Relaxed point defects in CdMgPtO4 (P4122)

Each is one defect in a periodic cell, named by the atoms that it adds and removes. Nearby atoms may have rearranged, and its site needn't be the most stable one. Unless it was free, the lattice is the bulk crystal's, which may come from another functional.

O in place of one Mg atom (Cd16Mg15O65Pt16, charge -4), loosely relaxed in r2SCAN:
112
Lattice="-12.432 0 0 0 -12.432 0 -6.216 -6.216 8.8124" pbc="T T T"
Pt -3.296 -10.891 0.036
O -0.004 -0.459 0.007
O -1.614 -6.031 0.101
O -7.539 -12.069 0.151
O -1.684 -9.645 0.205
O -7.782 -9.302 0.226
O -7.782 -5.947 0.171
O -1.561 -3.365 0.226
O -7.801 -3.265 0.158
O -2.547 -0.235 0.283
Cd -10.907 -7.888 1.03
Cd -4.496 -1.389 1.049
Cd -10.917 -1.536 1.1
Cd -4.709 -7.626 1.152
Mg -13.591 -12.539 1.666
O -2.955 -10.858 2.026
O -9.011 -10.816 2.018
O -2.91 -4.693 2.014
O -9.113 -4.553 2.024
O -6.383 -10.659 2.096
O -12.623 -4.701 2.065
O -6.413 -4.571 2.059
Mg -7.604 -12.364 2.166
Pt -1.575 -9.376 2.195
Pt -7.764 -9.205 2.232
Mg -13.942 -6.264 2.162
Mg -7.758 -6.122 2.229
Pt -7.717 -3.039 2.185
O -6.334 -13.994 2.324
O -12.753 -10.886 2.318
O -12.64 -7.865 2.314
O -2.899 -7.782 2.315
Pt -13.953 -3.173 2.261
O -9.055 -13.927 2.369
O -9.161 -7.698 2.399
O -6.469 -7.681 2.373
O -12.583 -14.176 2.477
O -2.846 -14.095 2.477
Cd -10.855 -10.812 3.186
Cd -4.648 -10.951 3.332
Cd -10.889 -4.611 3.312
Cd -4.678 -4.656 3.351
O -7.762 -15.281 4.215
O -7.734 -12.583 4.246
O -14.02 -9.105 4.22
O -14.057 -6.447 4.216
O -13.982 -15.358 4.284
O -7.841 -9.027 4.253
O -7.881 -6.327 4.299
Mg -12.411 -13.881 4.417
Pt -9.267 -13.89 4.383
Mg -6.174 -13.948 4.412
O -14.01 -12.689 4.374
Pt -3.148 -7.772 4.35
Mg -12.476 -7.734 4.398
Pt -9.38 -7.672 4.429
Mg -6.238 -7.657 4.395
O -4.639 -6.466 4.43
Pt -15.503 -13.994 4.458
O -10.769 -12.548 4.51
O -4.672 -9.134 4.526
O -4.635 -15.322 4.591
O -10.804 -15.248 4.558
O -4.591 -12.663 4.591
O -10.885 -9.065 4.592
O -10.917 -6.368 4.564
Cd -13.974 -10.877 5.451
Cd -7.762 -10.826 5.495
Cd -14.005 -4.739 5.483
Cd -7.794 -4.593 5.623
O -15.804 -7.869 6.331
O -6.062 -7.942 6.338
O -12.178 -13.902 6.437
O -9.485 -13.92 6.413
O -9.595 -7.713 6.442
O -6.009 -14.075 6.497
O -15.75 -13.996 6.493
Pt -4.697 -9.379 6.548
O -12.316 -7.779 6.485
O -5.903 -4.661 6.505
Pt -17.075 -15.586 6.617
Pt -10.882 -15.426 6.577
Mg -4.708 -12.475 6.646
Mg -10.892 -12.341 6.578
Pt -10.932 -9.257 6.622
Mg -11.046 -6.149 6.644
O -12.267 -16.876 6.715
O -6.027 -10.908 6.742
O -12.239 -10.789 6.745
O -15.698 -17.071 6.786
O -9.637 -17.038 6.795
O -15.742 -10.901 6.79
O -9.539 -10.772 6.781
Mg -5.065 -6.313 7.155
Cd -13.941 -13.842 7.656
Cd -7.731 -7.757 7.715
Cd -7.741 -14.116 7.785
Cd -14.154 -7.602 7.759
O -16.107 -6.444 8.531
O -16.959 -15.847 8.607
O -10.865 -15.52 8.585
O -10.87 -12.165 8.634
O -17.089 -9.574 8.583
O -10.849 -9.485 8.649
O -11.114 -18.285 8.659
O -17.036 -12.242 8.703
Pt -15.354 -17.102 8.776
Mg -12.433 -16.856 8.811
Pt -15.54 -10.873 8.806
Pt -9.326 -10.878 8.811
Mg -6.217 -10.948 8.809
Mg -12.434 -10.846 8.808

O in place of one Mg atom (Cd16Mg15O65Pt16, charge +1, atomic moments summing to 0.8 μB), loosely relaxed in r2SCAN:
112
Lattice="-12.432 0 0 0 -12.432 0 -6.216 -6.216 8.8124" pbc="T T T"
Pt -3.158 -10.893 0.024
Pt -9.322 -4.681 0.007
Mg -6.216 -4.701 -0.001
O -7.797 -12.223 0.142
O -7.813 -6.005 0.148
O -1.602 -6.015 0.127
O -1.833 -12.328 0.2
O -7.779 -9.529 0.178
O -7.793 -3.322 0.188
O -1.576 -3.323 0.173
O -1.77 -9.478 0.259
Cd -10.897 -7.768 1.111
Cd -4.684 -7.74 1.104
Cd -10.895 -1.568 1.133
Cd -4.663 -1.552 1.099
O -9.1 -10.853 1.998
O -9.107 -4.636 2.028
O -2.893 -4.641 2.013
O -2.944 -10.86 2.05
O -6.422 -10.822 2.063
O -12.642 -4.615 2.056
O -6.422 -4.613 2.066
Mg -13.957 -12.435 2.213
Mg -7.708 -12.43 2.211
O -12.731 -10.81 2.237
Pt -7.749 -9.314 2.203
Pt -1.568 -9.338 2.202
Mg -13.946 -6.214 2.19
Mg -7.726 -6.206 2.214
Pt -13.972 -3.105 2.195
Pt -7.748 -3.104 2.209
O -12.65 -14.019 2.335
O -6.413 -14.032 2.346
O -12.659 -7.839 2.317
O -9.1 -13.996 2.386
O -2.902 -14.013 2.395
O -9.11 -7.782 2.381
O -6.427 -7.806 2.351
O -2.903 -7.791 2.381
Cd -10.85 -10.871 3.293
Cd -4.709 -10.887 3.349
Cd -10.889 -4.657 3.299
Cd -4.669 -4.663 3.302
O -14.001 -15.315 4.214
O -7.788 -15.316 4.231
O -14.009 -9.108 4.21
O -7.795 -9.098 4.222
O -14.027 -6.428 4.247
O -14.037 -12.639 4.277
O -7.806 -12.631 4.273
O -7.817 -6.411 4.285
Pt -15.537 -13.965 4.408
Pt -9.32 -13.959 4.405
Mg -12.431 -13.929 4.399
Mg -6.215 -13.938 4.408
Mg -12.434 -7.723 4.398
Pt -9.33 -7.742 4.404
Mg -6.218 -7.715 4.409
Pt -3.107 -7.749 4.402
O -10.831 -12.628 4.529
O -10.843 -6.415 4.537
O -4.609 -6.424 4.53
O -10.855 -15.315 4.588
O -4.637 -15.322 4.597
O -4.62 -12.647 4.562
O -10.861 -9.1 4.579
O -4.644 -9.098 4.596
Cd -13.978 -10.881 5.506
Cd -7.759 -10.873 5.511
Cd -13.948 -4.669 5.465
Cd -7.803 -4.654 5.523
O -15.748 -14.011 6.432
O -9.54 -14 6.428
O -15.745 -7.792 6.419
O -9.549 -7.78 6.423
O -5.991 -14.053 6.489
O -12.224 -14.02 6.457
O -12.235 -7.815 6.46
O -5.995 -7.803 6.474
O -5.925 -17.033 6.581
Pt -4.66 -15.557 6.603
Pt -10.901 -15.529 6.609
Mg -10.922 -12.422 6.596
Mg -4.7 -12.429 6.618
Pt -10.9 -9.319 6.601
Pt -4.672 -9.321 6.614
Mg -10.945 -6.215 6.599
Mg -4.691 -6.222 6.588
O -12.231 -17.036 6.746
O -12.226 -10.828 6.745
O -15.714 -17.079 6.764
O -9.556 -17.072 6.815
O -15.752 -10.856 6.797
O -9.541 -10.85 6.782
O -6.003 -10.831 6.751
Cd -13.965 -13.958 7.707
Cd -7.75 -13.986 7.696
Cd -13.977 -7.771 7.712
Cd -7.75 -7.779 7.676
O -16.901 -15.708 8.558
O -10.881 -15.741 8.633
O -17.069 -9.539 8.635
O -10.855 -9.537 8.622
O -16.847 -6.093 8.62
O -10.864 -18.437 8.669
O -17.044 -12.231 8.68
O -10.834 -12.219 8.662
O -18.632 -17.436 8.792
Pt -15.501 -17.11 8.789
Mg -12.436 -17.125 8.811
Pt -9.324 -10.896 8.803
Mg -6.215 -10.924 8.81

O in place of one Mg atom (Cd16Mg15O65Pt16, charge -1, atomic moments summing to 0.9 μB), loosely relaxed in r2SCAN:
112
Lattice="-12.432 0 0 0 -12.432 0 -6.216 -6.216 8.8124" pbc="T T T"
Mg -6.243 -10.885 0.009
Pt -9.307 -4.683 0.022
Mg -6.194 -4.688 0.018
Pt -3.084 -4.658 0.002
O -7.77 -12.223 0.148
Pt -3.2 -10.901 0.076
O -1.581 -6.006 0.121
O -7.801 -9.515 0.191
O -7.786 -5.996 0.166
O -7.774 -3.319 0.201
O -1.554 -3.292 0.182
O -2.012 -12.429 0.326
O -1.773 -9.507 0.264
Cd -10.905 -7.831 1.075
Cd -4.667 -7.725 1.115
Cd -10.896 -1.538 1.126
Cd -4.596 -1.515 1.113
O -9.101 -10.871 2.003
O -9.094 -4.631 2.048
O -2.876 -4.633 2.025
O -6.433 -10.82 2.074
O -2.949 -10.836 2.089
O -12.628 -4.615 2.057
O -6.404 -4.618 2.081
Mg -13.943 -12.415 2.235
Mg -7.7 -12.437 2.203
Pt -13.993 -9.333 2.227
Pt -7.765 -9.319 2.204
Mg -13.93 -6.218 2.186
Mg -7.718 -6.216 2.208
Pt -13.953 -3.098 2.212
Pt -7.728 -3.1 2.221
O -12.743 -10.837 2.314
O -12.64 -7.83 2.333
O -6.431 -7.815 2.345
O -12.628 -14.022 2.361
O -9.087 -14 2.402
O -6.388 -14.029 2.353
O -9.125 -7.788 2.383
O -2.895 -7.757 2.375
O -2.88 -14.02 2.451
Cd -10.871 -10.857 3.272
Cd -4.716 -10.909 3.343
Cd -10.891 -4.652 3.304
Cd -4.654 -4.675 3.334
O -13.969 -15.313 4.24
O -7.772 -15.318 4.247
O -13.988 -9.091 4.242
O -7.804 -9.109 4.226
O -14.022 -6.423 4.25
O -7.81 -6.436 4.248
O -14.005 -12.638 4.307
O -7.782 -12.631 4.278
Pt -15.504 -13.959 4.446
Pt -9.301 -13.952 4.423
Mg -12.406 -13.909 4.414
Mg -6.188 -13.943 4.419
Pt -15.53 -7.754 4.397
Mg -12.427 -7.721 4.406
Pt -9.331 -7.746 4.411
Mg -6.212 -7.737 4.398
O -10.797 -12.61 4.547
O -4.615 -6.455 4.529
O -10.84 -15.308 4.599
O -4.6 -15.3 4.569
O -4.594 -12.644 4.584
O -10.859 -9.094 4.605
O -4.624 -9.122 4.584
O -10.832 -6.4 4.563
Cd -8.023 -4.695 5.448
Cd -13.943 -10.868 5.503
Cd -7.747 -10.873 5.524
Cd -13.97 -4.676 5.48
O -5.845 -4.579 6.167
O -9.523 -13.994 6.449
O -5.993 -7.897 6.438
O -15.743 -7.821 6.407
O -9.533 -7.763 6.434
O -15.72 -13.973 6.481
O -12.213 -13.974 6.467
O -5.977 -14.039 6.488
O -12.24 -7.808 6.478
Pt -17.051 -15.531 6.589
Pt -10.918 -15.507 6.63
Mg -17.114 -12.439 6.643
Mg -10.9 -12.403 6.614
Pt -17.083 -9.359 6.602
Pt -10.886 -9.299 6.625
Mg -4.747 -6.269 6.633
Mg -10.968 -6.212 6.644
O -15.728 -17.093 6.764
O -12.257 -17.008 6.758
O -15.715 -10.882 6.815
O -5.986 -10.863 6.751
O -12.209 -10.815 6.771
O -9.525 -10.829 6.796
O -9.63 -17.067 6.861
O -6.656 -5.232 7.245
Cd -13.941 -13.958 7.736
Cd -7.722 -14.037 7.741
Cd -14.006 -7.754 7.727
Cd -7.68 -7.625 7.696
O -16.944 -15.749 8.573
O -10.912 -15.698 8.641
O -17.059 -9.549 8.632
O -10.838 -9.519 8.649
O -16.777 -6.172 8.583
O -10.938 -18.419 8.701
O -17.037 -12.229 8.707
O -10.816 -12.2 8.676
Pt -15.513 -17.137 8.782
Mg -18.639 -10.917 8.811

O in place of one Mg atom (Cd16Mg15O65Pt16, charge -3, atomic moments summing to 0.9 μB), loosely relaxed in r2SCAN:
112
Lattice="-12.432 0 0 0 -12.432 0 -6.216 -6.216 8.8124" pbc="T T T"
Pt -3.243 -10.89 0.046
Pt -9.326 -4.662 -0.001
Mg -0.001 -4.729 -0.001
O -7.615 -12.123 0.134
O -1.61 -6.024 0.109
O -1.688 -9.598 0.222
O -7.781 -9.37 0.205
O -7.789 -5.958 0.169
O -7.8 -3.281 0.163
O -1.562 -3.348 0.218
O -2.351 -12.599 0.306
Cd -10.913 -7.876 1.044
Cd -4.694 -7.66 1.127
Cd -10.966 -1.517 1.095
Cd -4.534 -1.435 1.062
Mg -13.778 -12.484 2.011
O -2.94 -10.853 2.047
O -9.04 -10.824 1.995
O -2.918 -4.677 2.019
O -9.115 -4.576 2.026
O -6.405 -10.71 2.077
O -12.634 -4.676 2.071
O -6.415 -4.577 2.063
Mg -7.649 -12.386 2.164
Pt -1.574 -9.346 2.213
Pt -7.763 -9.235 2.214
Mg -13.947 -6.246 2.173
Mg -7.75 -6.142 2.226
Pt -7.735 -3.052 2.188
O -6.363 -13.998 2.321
O -12.644 -7.84 2.328
O -2.909 -7.759 2.34
Pt -13.963 -3.159 2.251
O -9.088 -13.949 2.363
O -12.75 -10.848 2.358
O -9.149 -7.718 2.395
O -6.453 -7.714 2.362
O -12.607 -14.147 2.462
O -2.866 -14.073 2.456
Cd -10.846 -10.818 3.214
Cd -4.671 -10.928 3.318
Cd -10.888 -4.624 3.312
Cd -4.691 -4.669 3.365
O -7.778 -15.283 4.212
O -7.766 -12.589 4.239
O -14.016 -9.088 4.234
O -7.827 -9.05 4.236
O -14.047 -6.432 4.237
O -13.997 -15.342 4.273
O -14.018 -12.659 4.276
O -7.854 -6.35 4.294
Pt -15.516 -13.974 4.44
Mg -12.418 -13.898 4.424
Pt -9.292 -13.906 4.382
Mg -6.192 -13.938 4.404
Pt -3.135 -7.761 4.371
Mg -12.458 -7.722 4.405
Pt -9.359 -7.689 4.426
Mg -6.233 -7.683 4.386
O -10.796 -12.567 4.516
O -4.653 -9.128 4.538
O -4.631 -6.444 4.536
O -10.823 -15.267 4.574
O -4.633 -15.303 4.575
O -4.604 -12.648 4.574
O -10.871 -9.068 4.597
O -10.885 -6.374 4.57
Cd -13.96 -10.884 5.446
Cd -7.761 -10.839 5.498
Cd -13.978 -4.711 5.49
Cd -7.804 -4.6 5.596
O -6.044 -7.933 6.347
O -12.196 -13.931 6.448
O -9.5 -13.936 6.415
O -15.784 -7.857 6.356
O -9.563 -7.733 6.446
O -5.898 -4.633 6.446
O -6.007 -14.056 6.481
O -15.742 -13.974 6.471
O -12.287 -7.783 6.488
Pt -17.078 -15.561 6.597
Pt -10.885 -15.451 6.597
Mg -4.704 -12.462 6.637
Mg -10.899 -12.359 6.584
Pt -4.686 -9.375 6.56
Pt -10.915 -9.268 6.621
Mg -11.002 -6.171 6.644
O -12.245 -16.926 6.732
O -6.016 -10.891 6.74
O -12.235 -10.794 6.746
O -15.709 -17.066 6.762
O -9.61 -17.041 6.813
O -15.733 -10.894 6.792
O -9.535 -10.791 6.783
Mg -4.871 -6.269 6.795
Cd -13.955 -13.875 7.682
Cd -14.115 -7.651 7.747
Cd -7.683 -7.734 7.714
Cd -7.736 -14.094 7.767
O -16.305 -6.377 8.504
O -16.961 -15.811 8.587
O -10.867 -15.587 8.605
O -10.861 -12.174 8.641
O -17.089 -9.564 8.594
O -10.85 -9.497 8.647
O -11.036 -18.339 8.674
O -17.041 -12.239 8.701
Pt -15.406 -17.105 8.763
Mg -12.433 -16.95 8.811
Mg -12.433 -10.862 8.811
Pt -9.324 -10.88 8.81
O -6.217 -6.475 8.811

O in place of one Cd atom (Cd15Mg16O65Pt16, charge -2), loosely relaxed in r2SCAN:
112
Lattice="-12.432 0 0 0 -12.432 0 -6.216 -6.216 8.8124" pbc="T T T"
Pt -9.299 -10.895 0.02
Mg -12.427 -4.688 0.012
Pt -3.133 -4.682 0.001
O -7.78 -12.221 0.141
O -1.624 -12.22 0.11
Mg -12.403 -10.914 0.069
O -1.6 -9.538 0.144
O -7.82 -6.014 0.115
O -1.602 -5.991 0.139
O -7.767 -9.521 0.163
O -7.786 -3.321 0.163
O -1.608 -3.334 0.174
Cd -10.892 -7.814 1.144
Cd -4.683 -7.759 1.101
Cd -4.665 -1.528 1.054
Cd -10.859 -1.399 1.29
O -2.932 -10.854 1.984
O -12.701 -10.764 2.041
O -9.082 -10.828 2.009
O -6.394 -10.812 2.047
O -2.936 -4.683 2.024
O -9.099 -4.635 2.02
O -6.411 -4.648 2.024
O -12.664 -4.615 2.076
Mg -13.906 -12.374 2.208
Mg -7.713 -12.388 2.224
Pt -7.752 -9.318 2.192
Pt -1.577 -9.312 2.16
Mg -13.967 -6.215 2.202
Mg -7.721 -6.22 2.194
Pt -7.709 -3.12 2.191
Pt -1.594 -3.127 2.185
O -6.384 -14.039 2.333
O -12.69 -7.792 2.295
O -12.741 -1.643 2.261
O -9.009 -14.002 2.418
O -2.923 -14.001 2.374
O -9.1 -7.776 2.375
O -6.408 -7.781 2.351
O -2.95 -7.724 2.401
Cd -4.667 -10.875 3.321
Cd -4.701 -4.7 3.305
Cd -10.885 -4.611 3.303
O -11.373 -12.44 3.622
O -7.718 -15.393 4.203
O -14.029 -15.334 4.208
O -14.049 -9.096 4.188
O -7.789 -9.087 4.214
O -7.802 -6.402 4.25
Mg -12.491 -13.93 4.317
O -14.1 -12.647 4.255
O -7.655 -12.647 4.3
Mg -12.417 -7.782 4.349
O -14.03 -6.432 4.266
Mg -6.167 -13.978 4.4
Pt -3.134 -13.98 4.395
Pt -9.189 -13.93 4.444
Pt -9.342 -7.747 4.394
Mg -6.229 -7.707 4.407
Pt -3.128 -7.736 4.412
O -10.855 -6.403 4.503
O -4.65 -15.36 4.591
O -10.815 -15.221 4.556
O -4.619 -12.637 4.554
O -10.346 -12.352 4.624
O -10.839 -9.098 4.586
O -4.662 -9.099 4.605
O -4.637 -6.41 4.587
Cd -13.927 -10.873 5.441
Cd -7.811 -10.859 5.47
Cd -14.006 -4.681 5.492
Cd -7.735 -4.697 5.529
O -15.754 -14.014 6.421
O -12.197 -13.945 6.379
O -15.761 -7.79 6.443
O -12.249 -7.791 6.434
O -9.56 -7.75 6.416
O -9.506 -13.969 6.459
O -5.993 -14.035 6.478
O -6.024 -7.808 6.486
Pt -4.675 -15.556 6.617
Pt -10.89 -15.485 6.573
Mg -10.903 -12.374 6.62
Mg -4.715 -12.422 6.62
Pt -10.905 -9.292 6.58
Pt -4.689 -9.315 6.634
Mg -10.953 -6.189 6.558
Mg -4.709 -6.221 6.645
O -12.23 -16.995 6.702
O -12.228 -10.813 6.739
O -15.761 -17.088 6.776
O -6.007 -17.055 6.793
O -9.56 -17.041 6.752
O -15.75 -10.846 6.785
O -9.533 -10.813 6.806
O -6.03 -10.823 6.757
Cd -13.948 -13.97 7.667
Cd -7.726 -13.961 7.733
Cd -13.981 -7.755 7.709
Cd -7.785 -7.768 7.711
O -10.857 -18.427 8.623
O -17.047 -15.754 8.626
O -10.871 -15.731 8.593
O -10.878 -9.544 8.641
O -17.02 -18.445 8.684
O -17.057 -12.228 8.693
O -10.855 -12.23 8.656
O -17.064 -9.494 8.671
Mg -12.431 -17.12 8.792
Pt -9.341 -17.102 8.775
Pt -15.546 -10.886 8.81
Mg -12.441 -10.92 8.789

O in place of one Cd atom (Cd15Mg16O65Pt16, charge -1, atomic moments summing to 0.9 μB), loosely relaxed in r2SCAN:
112
Lattice="-12.432 0 0 0 -12.432 0 -6.216 -6.216 8.8124" pbc="T T T"
Mg -12.398 -10.931 0.028
Pt -9.305 -10.895 0.005
Mg -12.422 -4.715 0.005
Mg -6.218 -4.69 0.012
Pt -3.113 -4.679 0.022
O -7.781 -12.213 0.122
O -1.615 -12.218 0.115
O -7.809 -6.011 0.126
O -1.594 -6.005 0.148
O -7.779 -9.52 0.16
O -1.567 -9.544 0.164
O -7.791 -3.319 0.174
O -1.578 -3.338 0.183
Cd -10.865 -7.821 1.135
Cd -4.661 -7.783 1.131
Cd -4.686 -1.513 1.063
Cd -10.887 -1.49 1.153
O -2.911 -10.863 1.985
O -12.679 -10.837 2.041
O -9.091 -10.827 2.003
O -6.392 -10.811 2.031
O -2.901 -4.683 2.04
O -9.109 -4.633 2.015
O -12.641 -4.62 2.074
O -6.436 -4.609 2.057
Mg -13.947 -12.424 2.19
Mg -7.719 -12.374 2.193
Pt -13.957 -9.346 2.187
Pt -7.748 -9.319 2.189
Mg -13.932 -6.232 2.206
Mg -7.719 -6.215 2.202
Pt -7.75 -3.095 2.189
Pt -1.565 -3.132 2.194
O -6.419 -14.021 2.333
O -12.648 -7.822 2.317
O -6.406 -7.781 2.346
O -12.699 -1.633 2.291
O -9.068 -13.962 2.382
O -2.921 -14.023 2.367
O -9.091 -7.777 2.384
O -2.889 -7.779 2.389
Cd -4.665 -10.882 3.307
Cd -4.69 -4.699 3.3
Cd -10.88 -4.624 3.318
O -11.497 -12.197 3.799
O -14.038 -15.346 4.216
O -7.809 -15.319 4.21
O -14.111 -12.654 4.242
O -14.01 -9.119 4.208
O -7.78 -9.088 4.212
Mg -12.537 -13.951 4.336
O -7.712 -12.616 4.272
O -14.009 -6.454 4.262
O -7.793 -6.397 4.253
Pt -3.148 -13.988 4.389
Pt -9.245 -13.887 4.398
Mg -6.196 -13.947 4.395
Pt -15.534 -7.763 4.404
Mg -12.393 -7.786 4.373
Pt -9.33 -7.745 4.399
Mg -6.219 -7.71 4.398
O -10.852 -15.185 4.526
O -4.627 -12.641 4.542
O -10.844 -6.408 4.517
O -4.679 -15.349 4.581
O -10.818 -9.112 4.603
O -4.65 -9.109 4.593
O -4.609 -6.429 4.558
O -10.443 -12.314 4.657
Cd -13.909 -10.9 5.467
Cd -7.8 -10.84 5.49
Cd -14.006 -4.709 5.496
Cd -7.746 -4.677 5.504
O -15.765 -14.017 6.411
O -12.197 -13.917 6.375
O -9.516 -13.936 6.418
O -15.758 -7.797 6.428
O -12.23 -7.791 6.448
O -9.55 -7.755 6.422
O -6.013 -14.036 6.463
O -6.015 -7.818 6.475
Pt -4.687 -15.555 6.607
Pt -10.889 -15.467 6.555
Mg -4.715 -12.434 6.61
Pt -10.894 -9.295 6.604
Pt -4.682 -9.328 6.614
Mg -10.938 -6.185 6.566
Mg -4.705 -6.223 6.615
O -12.219 -16.981 6.694
O -9.556 -17.02 6.748
Mg -10.907 -12.367 6.714
O -6.021 -10.837 6.749
O -15.772 -17.083 6.763
O -6.014 -17.062 6.765
O -15.745 -10.864 6.777
O -12.22 -10.815 6.775
O -9.527 -10.825 6.829
Cd -13.96 -13.965 7.668
Cd -7.739 -13.969 7.728
Cd -13.976 -7.755 7.701
Cd -7.774 -7.772 7.708
O -10.848 -18.41 8.626
O -17.065 -15.765 8.617
O -10.857 -15.718 8.572
O -17.072 -9.531 8.645
O -17.027 -18.451 8.661
O -17.046 -12.244 8.682
O -10.844 -12.222 8.717
O -10.86 -9.542 8.666
Mg -12.43 -17.107 8.779
Pt -9.329 -17.091 8.776
Pt -15.542 -10.9 8.804

O in place of one Pt atom (Cd16Mg16O65Pt15, charge -2, atomic moments summing to 1.8 μB), loosely relaxed in r2SCAN:
112
Lattice="-12.432 0 0 0 -12.432 0 -6.216 -6.216 8.8124" pbc="T T T"
Mg -6.158 -10.949 0.027
Mg -12.377 -10.842 0.017
O -1.517 -12.183 0.118
O -7.839 -6.016 0.112
O -1.625 -5.978 0.14
O -1.519 -9.468 0.192
O -7.82 -3.329 0.197
O -1.605 -3.294 0.163
O -7.487 -9.472 0.273
O -6.993 -0.245 0.345
Cd -4.935 -1.429 1.009
Cd -10.86 -7.808 1.062
Cd -4.694 -7.771 1.083
Cd -10.898 -1.723 1.237
O -2.847 -10.818 1.986
O -9.15 -4.665 2.006
O -2.916 -4.618 2.013
O -12.623 -10.806 2.081
O -6.331 -10.814 2.132
O -6.447 -4.655 2.072
O -12.658 -4.56 2.05
Mg -7.656 -12.454 2.179
Mg -13.957 -12.405 2.18
Pt -7.698 -9.357 2.2
Pt -13.937 -9.279 2.202
Mg -13.943 -6.178 2.204
Mg -7.74 -6.242 2.177
Pt -7.765 -3.144 2.236
Pt -1.589 -3.067 2.19
O -8.915 -10.869 2.263
O -6.411 -7.794 2.345
O -12.691 -13.995 2.353
O -9.091 -14.012 2.402
O -2.972 -13.978 2.354
O -12.62 -7.759 2.351
O -9.098 -7.825 2.368
O -2.884 -7.759 2.366
O -6.39 -14.17 2.523
Cd -10.804 -10.859 3.22
Cd -4.577 -10.894 3.323
Cd -10.914 -4.667 3.31
Cd -4.683 -4.628 3.313
O -14.032 -15.298 4.204
O -14.068 -12.602 4.247
O -14.009 -9.078 4.227
O -7.801 -9.095 4.247
O -7.829 -6.429 4.243
O -7.842 -15.353 4.263
O -7.806 -12.676 4.312
O -14.042 -6.385 4.265
Pt -9.343 -13.959 4.416
Pt -3.139 -13.954 4.39
Mg -12.474 -13.902 4.418
Pt -9.338 -7.757 4.388
Mg -12.443 -7.699 4.409
Mg -6.232 -7.724 4.385
Pt -3.118 -7.727 4.385
Mg -6.231 -13.966 4.482
O -10.853 -12.614 4.525
O -10.842 -6.411 4.537
O -4.653 -6.432 4.49
O -10.904 -15.297 4.57
O -4.653 -15.311 4.584
O -4.642 -12.628 4.567
O -10.88 -9.103 4.573
O -4.642 -9.098 4.574
Cd -13.995 -10.859 5.502
Cd -7.798 -10.885 5.476
Cd -7.744 -4.705 5.503
Cd -13.995 -4.623 5.561
O -15.77 -14.008 6.423
O -9.566 -13.972 6.431
O -15.783 -7.784 6.401
O -12.26 -7.812 6.446
O -9.559 -7.784 6.408
O -6.032 -7.804 6.439
O -12.261 -14.02 6.472
O -6.019 -14.01 6.503
O -15.886 -4.616 6.508
Pt -4.691 -15.551 6.623
Pt -10.903 -15.519 6.597
Mg -10.959 -12.416 6.602
Mg -4.726 -12.433 6.624
Pt -10.928 -9.31 6.596
Pt -4.706 -9.315 6.59
Mg -10.938 -6.214 6.604
Mg -4.698 -6.187 6.56
O -12.206 -17.044 6.736
O -12.251 -10.824 6.743
O -6.037 -10.825 6.734
O -6.023 -17.063 6.76
O -9.518 -17.034 6.753
O -15.78 -10.853 6.777
O -9.565 -10.851 6.787
Cd -7.771 -13.943 7.708
Cd -14.081 -7.654 7.733
Cd -7.784 -7.722 7.7
Cd -14.039 -14.083 7.761
O -10.662 -18.401 8.607
O -17.215 -15.666 8.566
O -10.785 -15.745 8.607
O -17.103 -9.55 8.611
O -10.893 -9.517 8.623
O -15.836 -18.293 8.725
O -17.085 -12.215 8.675
O -10.858 -12.209 8.671
O -17.24 -6.223 8.675
Pt -9.238 -17.065 8.768
Pt -15.56 -10.903 8.802
Mg -12.464 -10.912 8.809
Pt -9.356 -10.868 8.807
Mg -6.247 -10.915 8.796
